Relaxed structures from a DFT study of the reaction O-H* + SiMe3(NC4H8) → O-SiMe3* + pyrrolidine (first ligand exchange) on hydroxylated monoclinic HfO2(-111), with 2.3 terminal OH and 2.3 bridging OH per nm²

They can include metastable forms and reference structures, such as a clean host or a free molecule. Learned potentials proposed many of the starting structures, and made any amorphous part.

A slab (C3H20Hf36O78Si), relaxed in r2SCAN+rVV10 with the first 45 atoms held:
138
Lattice="11.8704 0 0 -4.9449 11.0328 0 0 0 30" pbc="T T F"
H 5.751 0.775 6.004
H 0.148 4.439 6
H 6.411 8.122 6.001
O 6.536 0.742 6.556
O 0.933 4.409 6.553
O 7.196 8.091 6.554
H 7.313 2.317 6.789
H 1.708 5.995 6.787
H -3.897 9.674 6.787
O 7.827 3.063 7.194
O 2.221 6.74 7.193
O -3.384 10.418 7.194
O 10.59 0.437 7.717
O 4.985 4.115 7.717
O -0.62 7.793 7.717
O 4.18 0.523 7.891
O -1.425 4.201 7.891
O 4.84 7.878 7.891
O 1.743 1.992 8.309
Hf 9.5 2.307 8.263
O 8.008 5.67 8.308
Hf 3.895 5.984 8.263
O 2.403 9.348 8.307
Hf -1.71 9.662 8.263
Hf 6.26 0.164 8.485
O 8.253 0.694 8.528
Hf 3.756 2.563 8.468
Hf 0.655 3.841 8.484
O 2.648 4.372 8.528
Hf -1.849 6.241 8.467
Hf 6.92 7.519 8.484
O -2.957 8.05 8.527
Hf 4.416 9.918 8.467
Hf 0.508 0.409 8.787
Hf 6.774 4.087 8.787
Hf 1.168 7.764 8.787
O 5.817 2.115 9.188
O 0.213 5.793 9.187
O 6.478 9.47 9.187
O -0.555 2.245 9.378
O 5.71 5.923 9.378
O 0.105 9.6 9.378
O 8.502 3.201 9.729
O 2.897 6.879 9.728
O -2.708 10.556 9.728
O 3.699 2.775 10.436
O -1.906 6.446 10.435
O 4.362 10.123 10.435
O 6.614 0.149 10.785
O 1.009 3.827 10.788
O 7.276 7.504 10.789
O 0.207 0.298 10.939
O 6.469 3.976 10.939
O 0.865 7.656 10.94
Hf 5.488 1.979 11.297
Hf -0.113 5.654 11.296
Hf 6.152 9.331 11.297
Hf -0.267 2.277 11.544
Hf 5.997 5.955 11.546
Hf 0.394 9.635 11.549
O 4.221 0.414 11.607
O -1.379 4.088 11.619
O 4.885 7.769 11.614
O 9.627 1.679 11.676
Hf 8.511 3.49 11.75
O 4.021 5.361 11.684
O -1.582 9.035 11.688
Hf 2.904 7.173 11.753
Hf -2.697 10.849 11.75
Hf 8.361 0.118 11.986
Hf 2.753 3.801 11.994
Hf -2.849 7.47 11.991
O 1.772 1.797 12.352
O 8.036 5.465 12.354
O 2.435 9.15 12.353
O 7.235 1.949 12.503
O 1.629 5.632 12.506
O -3.971 9.304 12.51
O 4.543 3.003 12.851
O -1.061 6.668 12.85
O 5.217 10.361 12.85
O -0.276 2.528 13.58
O 5.997 6.229 13.575
O 0.406 9.933 13.572
O 8.808 3.511 13.915
O 3.199 7.215 13.927
O -2.412 10.893 13.921
O 2.407 3.661 14.098
O -3.191 7.324 14.093
O 3.096 11.018 14.085
Hf 1.48 1.678 14.502
Hf 7.735 5.349 14.503
Hf 2.133 9.043 14.51
O 5.604 1.394 14.754
Hf 7.592 1.923 14.81
Hf 4.494 3.217 14.814
O -0.006 5.066 14.78
Hf 2.001 5.616 14.825
Hf -1.115 6.883 14.811
O 6.264 8.745 14.758
Hf -3.608 9.28 14.803
Hf 5.162 10.565 14.814
O 0.252 0.091 15.026
Hf -1.262 3.462 15.031
O 6.515 3.77 15.004
Hf 5.005 7.144 15.038
O 0.897 7.457 14.982
Hf -0.597 10.834 15.045
O 4.079 5.232 15.345
O -1.515 8.921 15.3
O 9.674 1.569 15.42
O 3.263 1.672 15.562
O -2.353 5.315 15.564
O 3.928 9.025 15.574
O 0.431 2.708 16.117
O 6.687 6.384 16.107
O 1.082 10.061 16.104
H 0.975 3.411 16.525
H 7.208 7.123 16.496
H 1.597 10.81 16.508
O 7.315 1.323 16.736
O -3.763 8.716 16.743
O 1.827 5.255 16.796
H 8.108 1.281 17.277
H 1.063 5.559 17.294
H -0.628 7.706 17.433
H 2.466 0.21 17.692
H -1.914 6.469 17.683
H -0.91 10.378 17.693
C -1.49 7.412 18.045
Si -2.789 8.78 18.062
C -1.904 10.436 18.155
H -1.107 7.226 19.052
H -1.721 10.738 19.19
H 7.471 7.591 19.514
C 7.995 8.55 19.561
H 7.239 9.336 19.616
H -3.3 8.571 20.49

A slab (C3H20Hf36O78Si), relaxed in r2SCAN+rVV10 with the first 45 atoms held:
138
Lattice="11.8704 0 0 -4.9449 11.0328 0 0 0 30" pbc="T T F"
H 5.751 0.775 6.004
H 0.148 4.439 6
H 6.411 8.122 6.001
O 6.536 0.742 6.556
O 0.933 4.409 6.553
O 7.196 8.091 6.554
H 7.313 2.317 6.789
H 1.708 5.995 6.787
H -3.897 9.674 6.787
O 7.827 3.063 7.194
O 2.221 6.74 7.193
O -3.384 10.418 7.194
O 10.59 0.437 7.717
O 4.985 4.115 7.717
O -0.62 7.793 7.717
O 4.18 0.523 7.891
O -1.425 4.201 7.891
O 4.84 7.878 7.891
O 1.743 1.992 8.309
Hf 9.5 2.307 8.263
O 8.008 5.67 8.308
Hf 3.895 5.984 8.263
O 2.403 9.348 8.307
Hf -1.71 9.662 8.263
Hf 6.26 0.164 8.485
O 8.253 0.694 8.528
Hf 3.756 2.563 8.468
Hf 0.655 3.841 8.484
O 2.648 4.372 8.528
Hf -1.849 6.241 8.467
Hf 6.92 7.519 8.484
O -2.957 8.05 8.527
Hf 4.416 9.918 8.467
Hf 0.508 0.409 8.787
Hf 6.774 4.087 8.787
Hf 1.168 7.764 8.787
O 5.817 2.116 9.188
O 0.213 5.793 9.187
O 6.478 9.47 9.187
O -0.556 2.245 9.378
O 5.71 5.923 9.378
O 0.104 9.6 9.378
O 8.502 3.201 9.728
O 2.897 6.879 9.728
O -2.708 10.556 9.728
O 3.708 2.787 10.427
O -1.911 6.452 10.434
O 4.372 10.133 10.441
O 6.622 0.14 10.799
O 1.007 3.839 10.773
O 7.286 7.524 10.805
O 0.201 0.291 10.948
O 6.469 3.98 10.938
O 0.862 7.663 10.946
Hf 5.497 1.975 11.29
Hf -0.112 5.655 11.282
Hf 6.155 9.335 11.297
Hf -0.269 2.285 11.537
Hf 5.998 5.967 11.547
O 4.221 0.415 11.557
O -1.389 4.084 11.587
O 4.881 7.77 11.567
Hf 0.377 9.642 11.597
O 9.633 1.659 11.711
O 4.037 5.371 11.709
O -1.6 9.036 11.693
Hf -2.69 10.871 11.738
Hf 8.511 3.481 11.754
Hf 2.903 7.187 11.758
Hf 8.353 0.102 12.001
Hf 2.759 3.813 11.966
Hf -2.848 7.469 12.008
O 1.77 1.826 12.313
O 8.022 5.457 12.353
O 2.416 9.152 12.375
O 7.229 1.943 12.508
O 1.631 5.642 12.494
O -3.971 9.321 12.577
O 4.548 2.986 12.836
O -1.074 6.64 12.835
O 5.194 10.255 12.891
O -0.261 2.587 13.556
O 6.03 6.357 13.584
O 0.367 9.942 13.623
O -2.334 10.955 13.839
O 8.813 3.507 13.919
O 3.229 7.212 13.924
O 2.448 3.697 14.054
O -3.214 7.315 14.106
O 3.087 11.027 14.096
Hf 1.5 1.726 14.461
Hf 7.762 5.355 14.493
Hf 2.09 9.059 14.52
Hf -3.519 9.381 14.747
O 0.243 0.151 14.815
O 5.565 1.389 14.834
Hf 7.562 1.911 14.814
Hf 4.506 3.224 14.794
O 0.021 5.036 14.764
Hf 2.006 5.617 14.806
Hf -1.102 6.833 14.79
Hf 5.177 10.583 14.835
O 6.51 3.771 14.949
Hf -1.251 3.446 15.041
O 0.917 7.431 14.996
Hf 5.021 7.173 15.072
O -1.5 8.792 15.175
O 6.404 8.815 15.173
Hf -0.714 10.826 15.197
O 9.682 1.551 15.425
O 4.086 5.288 15.427
O 3.933 9.025 15.537
O 3.248 1.766 15.573
O -2.343 5.293 15.587
O 0.434 2.678 16.1
O 6.693 6.263 16.104
O 1.054 10.052 16.145
O -2.604 10.419 16.446
H 0.954 3.429 16.492
H 1.567 10.791 16.55
O 1.738 4.989 16.73
O 7.344 1.379 16.766
H 1.907 0.139 16.862
H 8.17 1.311 17.252
H 2.542 4.934 17.254
Si 6.686 6.233 17.761
H 7.091 3.781 17.939
H 4.278 6.97 17.855
H 5.373 8.366 17.938
H -3.395 7.936 17.995
H 5.384 4.167 18.082
H -2.749 6.293 18.095
C 5.24 7.327 18.25
C 6.388 4.5 18.365
C 8.288 6.933 18.392
H 5.119 7.333 19.337
H 6.46 4.437 19.454
H 8.293 7.004 19.483

A slab (C3H20Hf36O78Si), relaxed in r2SCAN+rVV10 with the first 45 atoms held:
138
Lattice="11.8704 0 0 -4.9449 11.0328 0 0 0 30" pbc="T T F"
H 5.751 0.775 6.004
H 0.148 4.439 6
H 6.411 8.122 6.001
O 6.536 0.742 6.556
O 0.933 4.409 6.553
O 7.196 8.091 6.554
H 7.313 2.317 6.789
H 1.708 5.995 6.787
H -3.897 9.674 6.787
O 7.827 3.063 7.194
O 2.221 6.74 7.193
O -3.384 10.418 7.194
O 10.59 0.437 7.717
O 4.985 4.115 7.717
O -0.62 7.793 7.717
O 4.18 0.523 7.891
O -1.425 4.201 7.891
O 4.84 7.878 7.891
O 1.743 1.992 8.309
Hf 9.5 2.307 8.263
O 8.008 5.67 8.308
Hf 3.895 5.984 8.263
O 2.403 9.348 8.307
Hf -1.71 9.662 8.263
Hf 6.26 0.164 8.485
O 8.253 0.694 8.528
Hf 3.756 2.563 8.468
Hf 0.655 3.841 8.484
O 2.648 4.372 8.528
Hf -1.849 6.241 8.467
Hf 6.92 7.519 8.484
O -2.957 8.05 8.527
Hf 4.416 9.918 8.467
Hf 0.508 0.409 8.787
Hf 6.774 4.087 8.787
Hf 1.168 7.764 8.787
O 5.817 2.115 9.188
O 0.213 5.793 9.187
O 6.478 9.47 9.187
O -0.555 2.245 9.378
O 5.71 5.923 9.378
O 0.105 9.6 9.378
O 8.502 3.201 9.729
O 2.897 6.879 9.728
O -2.708 10.556 9.728
O 3.7 2.768 10.435
O -1.906 6.45 10.435
O 4.358 10.12 10.436
O 6.615 0.148 10.787
O 1.008 3.827 10.786
O 7.273 7.503 10.79
O 0.205 0.299 10.939
O 6.472 3.977 10.94
O 0.865 7.654 10.939
Hf 5.492 1.976 11.298
Hf -0.116 5.656 11.297
Hf 6.149 9.334 11.301
Hf -0.268 2.277 11.545
Hf 5.999 5.953 11.547
Hf 0.394 9.633 11.547
O 4.225 0.414 11.614
O -1.382 4.091 11.613
O 4.887 7.767 11.626
O 9.626 1.682 11.678
O 4.02 5.359 11.674
O -1.582 9.036 11.683
Hf 8.512 3.493 11.751
Hf 2.905 7.171 11.751
Hf -2.697 10.85 11.751
Hf 8.363 0.117 11.992
Hf 2.756 3.797 11.985
Hf -2.851 7.474 11.992
O 1.773 1.795 12.351
O 8.04 5.472 12.357
O 2.431 9.147 12.357
O 7.237 1.949 12.508
O 1.63 5.628 12.503
O -3.97 9.307 12.503
O 4.553 3.007 12.849
O -1.062 6.679 12.852
O 5.208 10.365 12.85
O -0.271 2.55 13.572
O 5.986 6.19 13.58
O 0.392 9.908 13.575
O 8.801 3.527 13.92
O 3.197 7.195 13.918
O -2.406 10.886 13.924
O 2.428 3.66 14.082
O -3.196 7.331 14.1
O 3.087 11.009 14.091
Hf 1.474 1.685 14.502
Hf 7.742 5.35 14.508
Hf 2.127 9.033 14.512
O -0.006 5.066 14.749
O 6.246 8.739 14.712
O 5.597 1.393 14.754
Hf 7.591 1.924 14.81
Hf 4.497 3.212 14.813
Hf 1.984 5.6 14.809
Hf -1.113 6.888 14.816
Hf -3.613 9.286 14.803
Hf 5.152 10.561 14.822
O 0.24 0.099 14.968
Hf -1.259 3.468 15.035
O 6.512 3.77 15.02
Hf 5.001 7.146 15.021
O 0.905 7.445 15.004
Hf -0.598 10.819 15.043
O -1.53 8.91 15.35
O 9.668 1.574 15.39
O 4.061 5.245 15.411
O 3.262 1.668 15.573
O -2.343 5.334 15.577
O 3.916 9.002 15.572
O 0.414 2.699 16.105
O 6.685 6.397 16.11
O 1.077 10.062 16.103
H 0.931 3.448 16.505
H 7.206 7.114 16.524
H 1.597 10.81 16.504
O 7.328 1.312 16.733
O 1.704 4.997 16.733
O -3.885 8.911 16.75
H 11.041 0.401 17.34
H 8.125 1.251 17.267
H 2.494 4.957 17.278
H 5.198 9.889 17.578
H 2.088 0.631 17.838
C 5.977 10.552 17.979
Si -4.257 9.643 18.164
H -1.942 10.37 18.635
C -2.915 10.869 18.588
H 5.601 10.913 18.941
H 6.674 7.611 19.231
C 7.455 8.333 19.483
H 1.859 0.317 19.555
H -3.48 7.779 19.596
H 7.204 8.766 20.454
